Relaxed structures: Fm-3m KBr(100) on I4/mmm Li2CN2(213)

4 cells of KBr(100) on 2 of Li2CN2(213), with [01-1] along [3-3-1]; the film is strained by −0.8% and −4.4% in the plane and +0.5% along its normal. The learned potential PET-MAD placed the film on the substrate, for up to three pairs of terminations. DFT then relaxed up to 6 Å on each side of the interface, with the rest of the substrate held and the rest of the film rigid, and the same atoms of each slab alone.

The interface (24 Br, 26 C, 24 K, 52 Li and 52 N atoms), relaxed in r2SCAN+rVV10:
178
Lattice="-3.7595 8.0232 0 -10.1284 0 0 0 0 50.4" pbc="T T F"
N -8.11 3.147 6.919
N -3.046 3.147 6.919
Li -11.769 4.473 7.065
Li -6.705 4.473 7.065
C -9.196 3.245 7.435
C -4.132 3.245 7.435
Li -6.765 2.143 7.813
Li -1.701 2.143 7.813
N -10.312 3.351 7.976
N -5.248 3.351 7.976
N -11.872 6.058 8.265
N -6.808 6.058 8.265
Li -10.494 7.344 8.627
Li -5.43 7.344 8.627
C -12.939 6.221 8.828
C -7.875 6.221 8.828
Li -10.409 4.945 9.171
Li -5.345 4.945 9.171
N -8.95 6.385 9.405
N -3.886 6.385 9.405
N -6.786 1.079 9.549
N -1.722 1.079 9.549
Li -10.35 2.509 9.824
Li -5.286 2.509 9.824
C -7.829 1.257 10.174
C -2.765 1.257 10.174
Li -5.29 0.033 10.564
Li -0.226 0.033 10.564
N -8.869 1.434 10.793
N -3.805 1.434 10.793
N -10.527 4.144 11.064
N -5.462 4.144 11.064
Li -9.066 5.577 11.276
Li -4.002 5.577 11.276
C -11.585 4.336 11.647
C -6.521 4.336 11.647
Li -9.046 3.111 11.982
Li -3.981 3.111 11.982
N -7.584 4.527 12.229
N -2.519 4.527 12.229
N -9.223 7.265 12.447
N -4.159 7.265 12.447
Li -9.056 0.649 12.693
Li -3.991 0.649 12.693
C -10.283 7.437 13.048
C -5.219 7.437 13.048
Li -12.815 6.202 13.402
Li -7.751 6.202 13.402
N -11.343 7.609 13.648
N -6.279 7.609 13.648
N -9.223 2.323 13.867
N -4.159 2.323 13.867
Li -7.751 3.731 14.112
Li -2.687 3.731 14.112
C -10.283 2.496 14.467
C -5.219 2.496 14.467
Li -7.751 1.26 14.822
Li -2.687 1.26 14.822
N -11.343 2.668 15.067
N -6.279 2.668 15.067
N -7.918 5.405 15.286
N -2.854 5.405 15.286
Li -11.511 6.813 15.531
Li -6.446 6.813 15.531
C -8.978 5.578 15.886
C -3.914 5.578 15.886
Li -11.511 4.342 16.241
Li -6.446 4.342 16.241
N -10.038 5.75 16.486
N -4.974 5.75 16.486
N -7.918 0.464 16.705
N -2.854 0.464 16.705
Li -6.446 1.872 16.95
Li -1.382 1.872 16.95
C -8.978 0.636 17.305
C -3.914 0.636 17.305
Li -10.206 7.424 17.66
Li -5.142 7.424 17.66
N -10.038 0.809 17.905
N -4.974 0.809 17.905
N -11.678 3.546 18.124
N -6.614 3.546 18.124
Li -10.206 4.954 18.369
Li -5.142 4.954 18.369
C -7.674 3.719 18.724
C -2.609 3.719 18.724
Li -10.206 2.483 19.079
Li -5.142 2.483 19.079
N -8.734 3.891 19.324
N -3.669 3.891 19.324
N -10.344 6.632 19.529
N -5.298 6.619 19.538
Li -5.114 0.014 19.789
Li -0.105 0.019 19.784
C -11.416 6.824 20.096
C -6.36 6.8 20.126
Li -8.9 5.577 20.504
Li -3.797 5.578 20.488
N -12.484 7.014 20.668
N -7.421 6.983 20.714
N -10.42 1.697 20.977
N -5.253 1.684 20.988
Li -8.957 3.135 21.202
Li -3.772 3.079 21.225
C -6.33 1.913 21.526
C -1.302 1.857 21.656
Li -8.865 0.662 21.828
Li -3.772 0.579 21.978
N -7.413 2.131 22.068
N -2.323 2.029 22.324
N -9.081 4.785 22.394
N -3.82 4.772 22.364
Li -7.525 6.138 22.568
Li -12.525 6.225 22.6
C -4.954 4.877 22.841
C -10.106 4.979 23.055
Li -7.549 3.796 23.163
Li -2.323 3.815 23.202
N -6.073 4.99 23.306
N -11.131 5.176 23.693
N -12.566 7.904 23.673
Li -7.383 1.123 23.766
N -7.576 7.639 23.837
C -13.708 7.948 24.145
Li -2.433 1.003 24.168
C -8.671 8.012 24.273
Li -5.963 6.51 24.614
N -4.692 7.975 24.614
N -5.978 0.342 24.736
Li -11.164 6.927 24.76
Br -9.277 3.369 26.661
Br -3.29 1.46 26.934
K -6.335 2.202 26.936
K -8.369 6.497 26.929
K -2.226 4.356 26.963
Br -5.363 5.343 26.971
K -0.382 0.394 27.204
Br -11.41 7.243 27.335
K -9.367 3.379 30.181
K -3.391 1.362 30.298
Br -6.389 2.342 30.267
Br -2.256 4.343 30.278
K -5.267 5.359 30.275
Br -8.265 6.386 30.255
Br -0.391 0.371 30.401
K -11.277 7.358 30.453
K -0.385 0.355 33.601
Br -3.387 1.358 33.601
K -6.389 2.361 33.601
Br -9.392 3.364 33.601
K -2.265 4.367 33.601
Br -5.267 5.37 33.601
K -8.269 6.372 33.601
Br -11.271 7.375 33.601
Br -0.385 0.355 36.892
K -3.387 1.358 36.892
Br -6.389 2.361 36.892
K -9.392 3.364 36.892
Br -2.265 4.367 36.892
K -5.267 5.37 36.892
Br -8.269 6.372 36.892
K -11.271 7.375 36.892
K -0.376 0.356 40.183
Br -3.379 1.357 40.174
K -6.38 2.362 40.183
Br -9.383 3.363 40.174
K -2.255 4.368 40.183
Br -5.259 5.369 40.174
K -8.26 6.374 40.183
Br -11.263 7.375 40.174
K -3.384 1.354 43.448
K -9.388 3.36 43.448
K -5.263 5.366 43.448
K -11.267 7.372 43.448
Br -0.382 0.352 43.477
Br -6.386 2.357 43.477
Br -2.262 4.363 43.477
Br -8.266 6.369 43.477

The strained slab of Fm-3m KBr(100) alone (24 Br and 24 K atoms), relaxed in r2SCAN+rVV10:
48
Lattice="-3.7595 8.0232 0 -10.1284 0 0 0 0 30.24" pbc="T T F"
K -0.388 0.351 6.928
Br -3.391 1.355 6.888
K -6.391 2.359 6.937
Br -9.397 3.36 6.892
K -2.267 4.365 6.912
Br -5.271 5.367 6.897
K -8.272 6.366 6.91
Br -11.273 7.373 6.893
Br -0.391 0.357 10.195
K -3.391 1.364 10.179
Br -6.396 2.362 10.195
K -9.396 3.366 10.183
Br -2.27 4.37 10.191
K -5.27 5.368 10.187
Br -8.272 6.377 10.192
K -11.274 7.376 10.185
K -0.39 0.36 13.476
Br -3.392 1.363 13.476
K -6.394 2.366 13.476
Br -9.396 3.369 13.476
K -2.27 4.372 13.476
Br -5.272 5.375 13.476
K -8.274 6.378 13.476
Br -11.276 7.38 13.476
Br -0.39 0.36 16.766
K -3.392 1.363 16.766
Br -6.394 2.366 16.766
K -9.396 3.369 16.766
Br -2.27 4.372 16.766
K -5.272 5.375 16.766
Br -8.274 6.378 16.766
K -11.276 7.38 16.766
Br -3.384 1.363 20.049
Br -9.388 3.368 20.049
Br -5.264 5.374 20.049
Br -11.268 7.38 20.049
K -0.38 0.362 20.057
K -6.384 2.367 20.057
K -2.26 4.373 20.057
K -8.264 6.379 20.057
K -3.388 1.359 23.323
K -9.392 3.365 23.323
K -5.268 5.371 23.323
K -11.272 7.377 23.323
Br -0.387 0.357 23.352
Br -6.391 2.363 23.352
Br -2.267 4.368 23.352
Br -8.271 6.374 23.352
